Relaxed structures from a DFT study of S at the coincidence interface of Rh(111) with N-terminated WC-type TaN(0001)

They can include metastable forms and reference structures, such as a clean host or a free molecule. Learned potentials proposed many of the starting structures, and made any amorphous part.

A periodic cell (N52Rh95STa39), relaxed in r2SCAN with the first 42 atoms held:
187
Lattice="10.7495 0 0 -5.3747 9.3093 0 -5.3747 3.1031 22.7178" pbc="T T T"
Ta 5.364 3.093 19.242
Ta -2.479 3.802 19.221
Ta 3.282 5.258 19.212
Ta -4.564 5.951 19.209
Ta -1.654 6.655 19.212
Ta 1.223 7.398 19.221
Ta -6.622 8.13 19.209
Ta -3.706 8.823 19.209
Ta -0.821 9.541 19.242
Ta -8.687 10.27 19.242
Ta -5.771 10.991 19.212
Ta -2.888 11.704 19.221
Ta 0.41 4.532 19.253
N -2.947 5.473 20.343
N 2.905 6.968 20.343
N -4.964 7.635 20.312
N -4.101 10.463 20.343
N -0.821 3.292 20.441
N 2.099 4.085 20.441
N -5.826 4.811 20.35
N -0.047 6.218 20.441
N -2.087 8.3 20.35
N 0.832 9.041 20.45
N -6.979 9.793 20.35
N -1.27 11.221 20.45
N -9.081 11.952 20.45
Rh 0.444 7.637 22.11
Rh -7.671 12.317 22.11
Rh -2.291 12.259 22.11
Rh 1.814 5.198 22.228
Rh -6.22 5.251 22.236
Rh -3.533 5.37 22.234
Rh -0.868 5.414 22.228
Rh -7.641 7.527 22.234
Rh -2.272 7.739 22.236
Rh -9.038 9.901 22.182
Rh -6.401 9.914 22.236
Rh -3.719 10.006 22.234
Rh -0.965 10.03 22.182
Rh -10.265 12.283 22.182
Rh -5.089 12.293 22.228
Rh -4.964 7.635 22.28
Rh 0.442 1.439 1.687
Rh 5.784 1.438 1.687
Rh 8.49 1.426 1.683
Rh 3.118 1.457 1.675
Rh 7.128 3.74 1.671
Rh -0.924 3.752 1.702
Rh 1.758 3.785 1.701
Rh 4.443 3.792 1.678
Rh -2.298 6.063 1.688
Rh 0.389 6.088 1.702
Rh 3.078 6.125 1.688
Rh 5.768 6.083 1.654
Rh -3.605 8.412 1.652
Rh -0.958 8.409 1.681
Rh 1.727 8.43 1.671
Rh 4.436 8.439 1.652
Rh -4.966 7.653 3.849
Rh -0.941 0.668 3.855
Rh 1.763 0.671 3.85
Rh 4.443 0.674 3.862
Rh 7.119 0.67 3.861
Rh -2.287 2.995 3.871
Rh 0.41 2.993 3.881
Rh 3.103 2.997 3.865
Rh 5.786 2.997 3.858
Rh -3.63 5.327 3.869
Rh -0.945 5.326 3.882
Rh 1.754 5.332 3.883
Rh 4.446 5.324 3.859
Rh -2.282 7.659 3.862
Rh 0.406 7.658 3.874
Rh 3.097 7.657 3.864
Rh -3.628 6.876 6.049
Rh 4.433 6.888 6.029
Rh -4.938 9.224 6.01
Rh 3.091 9.229 6.047
Rh -0.94 2.236 6.059
Rh 1.761 2.234 6.064
Rh 4.436 2.227 6.077
Rh 7.115 2.232 6.079
Rh 3.09 4.55 6.054
Rh -2.29 4.551 6.068
Rh 0.406 4.559 6.063
Rh 5.766 4.551 6.067
Rh -0.934 6.882 6.061
Rh 1.746 6.891 6.07
Rh -2.267 9.211 6.056
Rh 0.406 9.216 6.074
Rh 0.37 1.466 8.226
Rh 5.797 6.099 8.227
Rh -2.274 6.157 8.246
Rh -3.616 8.454 8.216
Rh 4.478 8.483 8.157
Rh 3.076 1.452 8.273
Rh 5.771 1.46 8.251
Rh 8.428 1.498 8.267
Rh -0.981 3.821 8.256
Rh 1.729 3.751 8.257
Rh 4.427 3.753 8.268
Rh 7.106 3.807 8.274
Rh 0.425 6.124 8.264
Rh 3.103 6.076 8.269
Rh -0.909 8.464 8.27
Rh 1.754 8.457 8.293
S 3.378 7.65 9.941
Rh 0.249 3 10.415
Rh 1.749 5.213 10.438
Rh 4.48 5.269 10.435
Rh -3.586 5.424 10.446
Rh -0.901 5.46 10.426
Rh -4.987 7.662 10.38
Rh -2.274 7.756 10.409
Rh -6.411 9.989 10.409
Rh -3.735 10.002 10.416
Rh 2.983 2.957 10.548
Rh 5.79 3.015 10.471
Rh -2.329 3.112 10.541
Rh -0.981 10.04 10.483
Rh 1.696 10.011 10.495
Rh 0.511 7.639 10.556
N 4.124 1.895 12.204
N 7.048 2.612 12.191
N -0.804 3.274 12.231
N 2.123 4.064 12.224
N -0.051 6.23 12.23
N 0.831 9.025 12.194
N 4.925 4.799 12.307
N -2.943 5.469 12.316
N -2.095 8.289 12.309
N -6.965 9.752 12.307
N -4.107 10.439 12.316
N 2.921 6.952 12.379
N -4.974 7.638 12.351
Ta 2.491 2.378 13.431
Ta 5.376 3.08 13.411
Ta -2.473 3.784 13.431
Ta 0.417 4.525 13.401
Ta -4.57 5.941 13.446
Ta -1.655 6.636 13.448
Ta 1.237 7.375 13.432
Ta -0.818 9.53 13.41
Ta 2.07 10.248 13.411
Ta -5.776 10.979 13.44
Ta 3.28 5.248 13.459
Ta -6.649 8.095 13.464
Ta -3.7 8.806 13.45
N -3.722 2.605 14.902
N -0.819 3.328 14.916
N 2.061 4.05 14.921
N 4.956 4.754 14.931
N -2.896 5.454 14.933
N -0.007 6.182 14.921
N -4.96 7.619 14.947
N -2.058 8.339 14.928
N 0.819 9.062 14.904
N -7.043 9.788 14.934
N -4.119 10.498 14.931
N -1.233 11.21 14.902
N 2.871 6.913 14.977
Ta 2.484 2.379 16.328
Ta 5.373 3.09 16.327
Ta -2.482 3.801 16.328
Ta 0.411 4.523 16.33
Ta 3.299 5.242 16.338
Ta -4.551 5.949 16.33
Ta -1.655 6.665 16.329
Ta 1.23 7.391 16.335
Ta -6.622 8.111 16.337
Ta -3.715 8.821 16.329
Ta -0.826 9.539 16.327
Ta 2.062 10.256 16.328
Ta -5.785 10.974 16.328
N -0.82 3.333 17.742
N 2.059 4.057 17.744
N 4.954 4.757 17.732
N -2.899 5.46 17.724
N -0.008 6.189 17.744
N 2.875 6.927 17.729
N -4.962 7.63 17.718
N -2.059 8.344 17.73
N -7.034 9.79 17.731
N -4.117 10.502 17.723
N -3.723 2.61 17.752
N 0.817 9.068 17.753
N -1.236 11.215 17.751

A periodic cell (N52Rh95STa39), relaxed in r2SCAN with the first 42 atoms held:
187
Lattice="10.7495 0 0 -5.3747 9.3093 0 -5.3747 3.1031 22.7178" pbc="T T T"
Ta 5.364 3.093 19.242
Ta -2.479 3.802 19.221
Ta 3.282 5.258 19.212
Ta -4.564 5.951 19.209
Ta -1.654 6.655 19.212
Ta 1.223 7.398 19.221
Ta -6.622 8.13 19.209
Ta -3.706 8.823 19.209
Ta -0.821 9.541 19.242
Ta -8.687 10.27 19.242
Ta -5.771 10.991 19.212
Ta -2.888 11.704 19.221
Ta 0.41 4.532 19.253
N -2.947 5.473 20.343
N 2.905 6.968 20.343
N -4.964 7.635 20.312
N -4.101 10.463 20.343
N -0.821 3.292 20.441
N 2.099 4.085 20.441
N -5.826 4.811 20.35
N -0.047 6.218 20.441
N -2.087 8.3 20.35
N 0.832 9.041 20.45
N -6.979 9.793 20.35
N -1.27 11.221 20.45
N -9.081 11.952 20.45
Rh 0.444 7.637 22.11
Rh -7.671 12.317 22.11
Rh -2.291 12.259 22.11
Rh 1.814 5.198 22.228
Rh -6.22 5.251 22.236
Rh -3.533 5.37 22.234
Rh -0.868 5.414 22.228
Rh -7.641 7.527 22.234
Rh -2.272 7.739 22.236
Rh -9.038 9.901 22.182
Rh -6.401 9.914 22.236
Rh -3.719 10.006 22.234
Rh -0.965 10.03 22.182
Rh -10.265 12.283 22.182
Rh -5.089 12.293 22.228
Rh -4.964 7.635 22.28
Rh 0.439 1.429 1.688
Rh 3.115 1.444 1.674
Rh 5.779 1.431 1.696
Rh 8.483 1.417 1.684
Rh -0.928 3.744 1.703
Rh 7.123 3.731 1.673
Rh 1.755 3.775 1.703
Rh 4.44 3.78 1.685
Rh -2.302 6.056 1.688
Rh 0.386 6.082 1.703
Rh 3.076 6.115 1.688
Rh 5.763 6.075 1.653
Rh -3.609 8.404 1.653
Rh -0.959 8.403 1.684
Rh 1.726 8.425 1.675
Rh 4.433 8.431 1.653
Rh -0.947 0.653 3.855
Rh 1.746 0.652 3.863
Rh 4.431 0.661 3.87
Rh 7.118 0.654 3.877
Rh -2.293 2.982 3.871
Rh 0.403 2.978 3.881
Rh 3.095 2.98 3.872
Rh 5.778 2.988 3.874
Rh -3.637 5.314 3.866
Rh -0.95 5.314 3.882
Rh 1.749 5.316 3.881
Rh 4.437 5.311 3.858
Rh -4.974 7.64 3.853
Rh -2.288 7.644 3.857
Rh 0.401 7.646 3.872
Rh 3.093 7.642 3.864
Rh -3.639 6.858 6.044
Rh 4.421 6.872 6.045
Rh -4.971 9.195 6.039
Rh -0.953 2.217 6.054
Rh 1.749 2.209 6.067
Rh 4.427 2.204 6.088
Rh 7.105 2.214 6.081
Rh -2.301 4.531 6.067
Rh 0.396 4.538 6.061
Rh 3.081 4.535 6.062
Rh 5.757 4.531 6.067
Rh -0.947 6.863 6.062
Rh 1.735 6.873 6.065
Rh -2.274 9.19 6.055
Rh 0.401 9.196 6.084
Rh 3.08 9.205 6.062
Rh 0.335 1.428 8.223
Rh 1.723 3.717 8.25
Rh -0.99 3.793 8.25
Rh -2.293 6.125 8.23
Rh 0.429 6.104 8.248
Rh 3.106 6.064 8.24
Rh 5.756 6.093 8.226
Rh -3.654 8.414 8.205
Rh 4.418 8.42 8.218
Rh 3.061 1.413 8.278
Rh 5.762 1.435 8.269
Rh 8.414 1.457 8.263
Rh 4.419 3.726 8.274
Rh 7.094 3.782 8.274
Rh -0.923 8.438 8.267
Rh 1.759 8.416 8.279
Rh 0.244 2.985 10.41
Rh 1.785 5.197 10.402
Rh 4.439 5.235 10.424
Rh -3.606 5.417 10.418
Rh -0.887 5.437 10.408
Rh 3.154 7.545 10.402
Rh -2.272 7.723 10.427
Rh -6.431 9.972 10.395
Rh -3.793 9.971 10.399
Rh 2.972 2.904 10.548
Rh 5.797 2.992 10.484
Rh -2.334 3.108 10.541
Rh 0.508 7.604 10.53
Rh 1.713 9.93 10.492
Rh -0.971 10.007 10.491
S -4.629 7.713 10.609
N 4.136 1.907 12.198
N 7.051 2.62 12.19
N -0.808 3.277 12.22
N 2.122 4.076 12.21
N -0.043 6.224 12.218
N 0.833 9.053 12.196
N 4.973 4.823 12.289
N -2.962 5.483 12.315
N 2.949 6.992 12.3
N -4.894 7.647 12.321
N -2.114 8.316 12.324
N -6.959 9.754 12.292
N -4.076 10.418 12.33
Ta 2.502 2.392 13.424
Ta 5.381 3.098 13.409
Ta -2.469 3.802 13.422
Ta 0.425 4.533 13.394
Ta 3.302 5.264 13.423
Ta -1.643 6.652 13.435
Ta 1.243 7.398 13.42
Ta -0.814 9.536 13.413
Ta 2.084 10.26 13.407
Ta -5.755 10.982 13.431
Ta -4.555 5.944 13.49
Ta -6.601 8.126 13.475
Ta -3.686 8.832 13.53
N -3.714 2.613 14.899
N -0.81 3.337 14.909
N 2.07 4.065 14.907
N 4.958 4.755 14.929
N -2.885 5.462 14.935
N 0.003 6.192 14.91
N 2.882 6.928 14.928
N -2.039 8.348 14.943
N 0.829 9.068 14.901
N -7.028 9.794 14.926
N -4.111 10.517 14.944
N -1.228 11.218 14.903
N -4.956 7.631 14.951
Ta 2.49 2.391 16.327
Ta 5.378 3.095 16.326
Ta -2.475 3.807 16.325
Ta 0.418 4.531 16.323
Ta 3.304 5.25 16.324
Ta -4.547 5.953 16.336
Ta -1.646 6.67 16.329
Ta 1.239 7.397 16.324
Ta -6.616 8.117 16.332
Ta -3.708 8.829 16.345
Ta -0.817 9.545 16.33
Ta 2.069 10.261 16.326
Ta -5.778 10.983 16.328
N -0.815 3.337 17.74
N 2.065 4.064 17.739
N 4.954 4.761 17.729
N -2.894 5.463 17.724
N -0.003 6.193 17.74
N 2.879 6.93 17.722
N -4.961 7.633 17.721
N -2.052 8.347 17.733
N -7.03 9.793 17.729
N -4.113 10.511 17.726
N -3.719 2.614 17.75
N 0.823 9.069 17.751
N -1.232 11.22 17.751

A periodic cell (N52Rh96STa39), relaxed in r2SCAN with the first 42 atoms held:
188
Lattice="10.7495 0 0 -5.3747 9.3093 0 -5.3747 3.1031 22.7178" pbc="T T T"
Ta 5.364 3.093 19.242
Ta -2.479 3.802 19.221
Ta 3.282 5.258 19.212
Ta -4.564 5.951 19.209
Ta -1.654 6.655 19.212
Ta 1.223 7.398 19.221
Ta -6.622 8.13 19.209
Ta -3.706 8.823 19.209
Ta -0.821 9.541 19.242
Ta -8.687 10.27 19.242
Ta -5.771 10.991 19.212
Ta -2.888 11.704 19.221
Ta 0.41 4.532 19.253
N -2.947 5.473 20.343
N 2.905 6.968 20.343
N -4.964 7.635 20.312
N -4.101 10.463 20.343
N -0.821 3.292 20.441
N 2.099 4.085 20.441
N -5.826 4.811 20.35
N -0.047 6.218 20.441
N -2.087 8.3 20.35
N 0.832 9.041 20.45
N -6.979 9.793 20.35
N -1.27 11.221 20.45
N -9.081 11.952 20.45
Rh 0.444 7.637 22.11
Rh -7.671 12.317 22.11
Rh -2.291 12.259 22.11
Rh 1.814 5.198 22.228
Rh -6.22 5.251 22.236
Rh -3.533 5.37 22.234
Rh -0.868 5.414 22.228
Rh -7.641 7.527 22.234
Rh -2.272 7.739 22.236
Rh -9.038 9.901 22.182
Rh -6.401 9.914 22.236
Rh -3.719 10.006 22.234
Rh -0.965 10.03 22.182
Rh -10.265 12.283 22.182
Rh -5.089 12.293 22.228
Rh -4.964 7.635 22.28
Rh 5.767 6.078 1.644
Rh -3.607 8.408 1.641
Rh 4.438 8.435 1.642
Rh 0.445 1.433 1.67
Rh 5.784 1.434 1.677
Rh 8.493 1.419 1.668
Rh 3.117 1.451 1.657
Rh -0.922 3.743 1.685
Rh 7.13 3.735 1.66
Rh 1.759 3.779 1.686
Rh 4.441 3.789 1.67
Rh -2.301 6.057 1.675
Rh 0.389 6.084 1.688
Rh 3.08 6.119 1.677
Rh -0.96 8.404 1.668
Rh 1.729 8.426 1.659
Rh -0.934 0.654 3.835
Rh 1.745 0.658 3.838
Rh 4.435 0.671 3.829
Rh 7.128 0.663 3.832
Rh -2.283 2.988 3.847
Rh 3.099 2.993 3.845
Rh 5.788 2.993 3.838
Rh 4.45 5.319 3.845
Rh -4.968 7.643 3.836
Rh -2.29 7.648 3.832
Rh 0.405 7.646 3.84
Rh 3.105 7.647 3.844
Rh 0.407 2.985 3.857
Rh -3.632 5.32 3.852
Rh -0.949 5.313 3.852
Rh 1.757 5.319 3.855
Rh -0.931 2.222 6.034
Rh 1.751 2.226 6.029
Rh 4.413 2.224 6.02
Rh 7.151 2.221 6.024
Rh -2.286 4.533 6.034
Rh 0.406 4.538 6.031
Rh 3.09 4.547 6.028
Rh 5.772 4.539 6.047
Rh -3.63 6.864 6.029
Rh -0.935 6.853 6.008
Rh 1.738 6.857 6.01
Rh 4.435 6.877 6.031
Rh -4.957 9.208 6.018
Rh -2.293 9.219 5.997
Rh 0.41 9.206 5.997
Rh 3.111 9.221 6.021
Rh 5.782 1.615 8.121
Rh 1.9 8.345 8.14
Rh -1.059 8.37 8.11
Rh 0.375 1.442 8.212
Rh 1.733 3.743 8.214
Rh -0.969 3.793 8.219
Rh -2.294 6.103 8.213
Rh 0.44 6.083 8.217
Rh 3.136 6.057 8.222
Rh 5.787 6.096 8.221
Rh -3.649 8.436 8.213
Rh 4.48 8.423 8.219
Rh 3.055 1.461 8.253
Rh 8.473 1.466 8.265
Rh 4.422 3.775 8.255
Rh 7.139 3.814 8.262
S 0.407 9.226 9.415
Rh 0.288 3.022 10.395
Rh 1.806 5.238 10.371
Rh 4.495 5.253 10.426
Rh -3.567 5.391 10.431
Rh -0.898 5.399 10.355
Rh -4.941 7.648 10.384
Rh -2.276 7.7 10.44
Rh -6.304 9.955 10.404
Rh -3.731 10.008 10.412
Rh 2.953 3.009 10.488
Rh 5.838 3.021 10.506
Rh -2.269 3.126 10.522
Rh 3.203 7.545 10.459
Rh -1.138 10.102 10.645
Rh 0.538 7.483 10.698
Rh 1.914 9.992 10.733
N 7.022 2.628 12.223
N -0.818 3.27 12.219
N 2.117 4.068 12.221
N 4.136 1.903 12.299
N 4.937 4.817 12.309
N -2.951 5.477 12.321
N -0.056 6.184 12.272
N 2.916 6.955 12.332
N -2.104 8.3 12.323
N 0.851 9.039 12.329
N -7.006 9.778 12.293
N -4.09 10.455 12.323
N -4.965 7.625 12.352
Ta 5.374 3.095 13.444
Ta -2.471 3.793 13.431
Ta 0.414 4.51 13.414
Ta 3.279 5.246 13.448
Ta -5.772 10.978 13.444
Ta 2.489 2.389 13.453
Ta -4.562 5.943 13.458
Ta -1.65 6.647 13.464
Ta 1.226 7.376 13.481
Ta -6.624 8.131 13.462
Ta -3.711 8.822 13.465
Ta -0.821 9.524 13.475
Ta 2.066 10.268 13.482
N -3.722 2.615 14.927
N -0.819 3.328 14.919
N 2.061 4.055 14.924
N 4.956 4.757 14.937
N -2.895 5.461 14.939
N -0.009 6.185 14.94
N 2.874 6.922 14.947
N -4.966 7.63 14.949
N -2.061 8.344 14.947
N -7.034 9.788 14.942
N -4.12 10.503 14.943
N -1.235 11.212 14.939
N 0.82 9.064 14.954
Ta 2.483 2.384 16.338
Ta 5.373 3.095 16.343
Ta -2.48 3.806 16.334
Ta 0.411 4.525 16.336
Ta 3.299 5.246 16.334
Ta -4.553 5.953 16.334
Ta -1.657 6.667 16.339
Ta -6.621 8.113 16.337
Ta -3.718 8.825 16.337
Ta -5.784 10.976 16.334
Ta 1.232 7.391 16.35
Ta -0.828 9.542 16.354
Ta 2.064 10.259 16.353
N -0.82 3.334 17.744
N 2.06 4.061 17.745
N 4.952 4.762 17.734
N -2.9 5.462 17.726
N -0.009 6.188 17.749
N 2.878 6.927 17.729
N -4.964 7.631 17.719
N -2.062 8.344 17.737
N -7.031 9.79 17.736
N -4.118 10.505 17.727
N -3.722 2.616 17.759
N 0.818 9.067 17.764
N -1.237 11.219 17.761

A periodic cell (N52Rh95STa39), relaxed in r2SCAN with the first 42 atoms held:
187
Lattice="10.7495 0 0 -5.3747 9.3093 0 -5.3747 3.1031 22.7178" pbc="T T T"
Ta 5.364 3.093 19.242
Ta -2.479 3.802 19.221
Ta 3.282 5.258 19.212
Ta -4.564 5.951 19.209
Ta -1.654 6.655 19.212
Ta 1.223 7.398 19.221
Ta -6.622 8.13 19.209
Ta -3.706 8.823 19.209
Ta -0.821 9.541 19.242
Ta -8.687 10.27 19.242
Ta -5.771 10.991 19.212
Ta -2.888 11.704 19.221
Ta 0.41 4.532 19.253
N -2.947 5.473 20.343
N 2.905 6.968 20.343
N -4.964 7.635 20.312
N -4.101 10.463 20.343
N -0.821 3.292 20.441
N 2.099 4.085 20.441
N -5.826 4.811 20.35
N -0.047 6.218 20.441
N -2.087 8.3 20.35
N 0.832 9.041 20.45
N -6.979 9.793 20.35
N -1.27 11.221 20.45
N -9.081 11.952 20.45
Rh 0.444 7.637 22.11
Rh -7.671 12.317 22.11
Rh -2.291 12.259 22.11
Rh 1.814 5.198 22.228
Rh -6.22 5.251 22.236
Rh -3.533 5.37 22.234
Rh -0.868 5.414 22.228
Rh -7.641 7.527 22.234
Rh -2.272 7.739 22.236
Rh -9.038 9.901 22.182
Rh -6.401 9.914 22.236
Rh -3.719 10.006 22.234
Rh -0.965 10.03 22.182
Rh -10.265 12.283 22.182
Rh -5.089 12.293 22.228
Rh -4.964 7.635 22.28
Rh 0.439 1.45 1.684
Rh 5.781 1.448 1.689
Rh 8.487 1.435 1.683
Rh 3.115 1.466 1.669
Rh 7.125 3.749 1.671
Rh -0.927 3.761 1.702
Rh 1.756 3.793 1.7
Rh 4.439 3.799 1.681
Rh -2.302 6.072 1.685
Rh 0.387 6.097 1.699
Rh 3.075 6.131 1.686
Rh 5.764 6.091 1.653
Rh -3.611 8.426 1.657
Rh -0.961 8.421 1.678
Rh 1.726 8.44 1.67
Rh 4.432 8.45 1.65
Rh -4.97 7.669 3.84
Rh -2.292 7.68 3.845
Rh -0.949 0.681 3.859
Rh 1.743 0.683 3.854
Rh 4.433 0.694 3.859
Rh 7.116 0.685 3.861
Rh -2.292 3.009 3.873
Rh 0.4 3.01 3.881
Rh 3.096 3.011 3.872
Rh 5.781 3.011 3.863
Rh -3.634 5.34 3.868
Rh -0.951 5.344 3.879
Rh 1.751 5.346 3.874
Rh 4.442 5.336 3.86
Rh 0.402 7.678 3.866
Rh 3.095 7.672 3.862
Rh 1.746 2.237 6.043
Rh 0.395 4.578 6.05
Rh 3.082 4.574 6.049
Rh -3.631 6.905 6.039
Rh -0.959 6.915 6.027
Rh 1.739 6.918 6.045
Rh 4.443 6.915 6.019
Rh -4.971 9.234 6.041
Rh 4.425 2.249 6.082
Rh -0.946 2.255 6.062
Rh 7.111 2.254 6.08
Rh -2.293 4.572 6.072
Rh 5.765 4.572 6.07
Rh -2.285 9.233 6.054
Rh 0.398 9.239 6.076
Rh 3.083 9.242 6.065
Rh 0.351 1.479 8.235
Rh 3.156 6.124 8.213
Rh 5.798 6.141 8.227
Rh -2.267 6.187 8.231
Rh 0.39 6.21 8.22
Rh -3.639 8.482 8.227
Rh 4.428 8.452 8.224
Rh 3.055 1.495 8.269
Rh 5.762 1.493 8.258
Rh 8.438 1.505 8.266
Rh -0.999 3.84 8.277
Rh 1.701 3.757 8.268
Rh 4.435 3.775 8.287
Rh 7.105 3.831 8.274
Rh -0.937 8.512 8.257
Rh 1.766 8.5 8.265
S 1.755 5.39 9.846
Rh 4.553 5.314 10.437
Rh -3.539 5.453 10.432
Rh -0.841 5.513 10.437
Rh 3.1 7.597 10.432
Rh -4.973 7.69 10.38
Rh -2.277 7.8 10.404
Rh -6.401 9.959 10.42
Rh -3.733 10.056 10.412
Rh 0.214 3.007 10.466
Rh 5.794 3.042 10.477
Rh -2.349 3.113 10.541
Rh 0.435 7.818 10.527
Rh 1.733 10.033 10.463
Rh -1.02 10.133 10.496
Rh 2.899 3.124 10.609
N 4.14 1.882 12.229
N 7.05 2.604 12.188
N -0.806 3.262 12.237
N -0.051 6.154 12.247
N 0.827 9.015 12.197
N 2.129 3.973 12.305
N 4.946 4.798 12.302
N -2.938 5.456 12.319
N 2.924 6.923 12.306
N -4.958 7.615 12.348
N -2.102 8.277 12.317
N -6.971 9.764 12.307
N -4.09 10.427 12.332
Ta 5.385 3.072 13.423
Ta -2.471 3.771 13.435
Ta 0.43 4.498 13.405
Ta 3.289 5.218 13.439
Ta -1.64 6.626 13.444
Ta 1.23 7.359 13.416
Ta -6.628 8.1 13.446
Ta -0.81 9.509 13.415
Ta 2.068 10.242 13.413
Ta 2.503 2.351 13.459
Ta -4.554 5.923 13.456
Ta -3.706 8.792 13.462
Ta -5.768 10.963 13.454
N -3.717 2.594 14.905
N -0.818 3.315 14.919
N 2.069 4.038 14.941
N 4.963 4.741 14.929
N -2.891 5.446 14.935
N 0 6.174 14.921
N 2.878 6.907 14.931
N -4.962 7.615 14.943
N -2.054 8.329 14.933
N 0.823 9.049 14.902
N -7.036 9.774 14.93
N -4.119 10.485 14.946
N -1.221 11.197 14.918
Ta 2.488 2.372 16.34
Ta 5.378 3.082 16.332
Ta -2.478 3.794 16.33
Ta 0.415 4.516 16.334
Ta 3.303 5.236 16.33
Ta -4.549 5.942 16.331
Ta -1.651 6.657 16.33
Ta 1.235 7.383 16.325
Ta -6.621 8.102 16.328
Ta -3.713 8.813 16.333
Ta -0.822 9.53 16.33
Ta 2.065 10.246 16.328
Ta -5.783 10.965 16.333
N -0.818 3.329 17.744
N 2.063 4.056 17.745
N 4.954 4.754 17.731
N -2.897 5.457 17.724
N -0.005 6.185 17.742
N 2.877 6.922 17.722
N -4.963 7.625 17.717
N -2.056 8.338 17.731
N -7.033 9.783 17.73
N -4.116 10.496 17.727
N -3.721 2.605 17.753
N 0.82 9.06 17.751
N -1.232 11.209 17.755
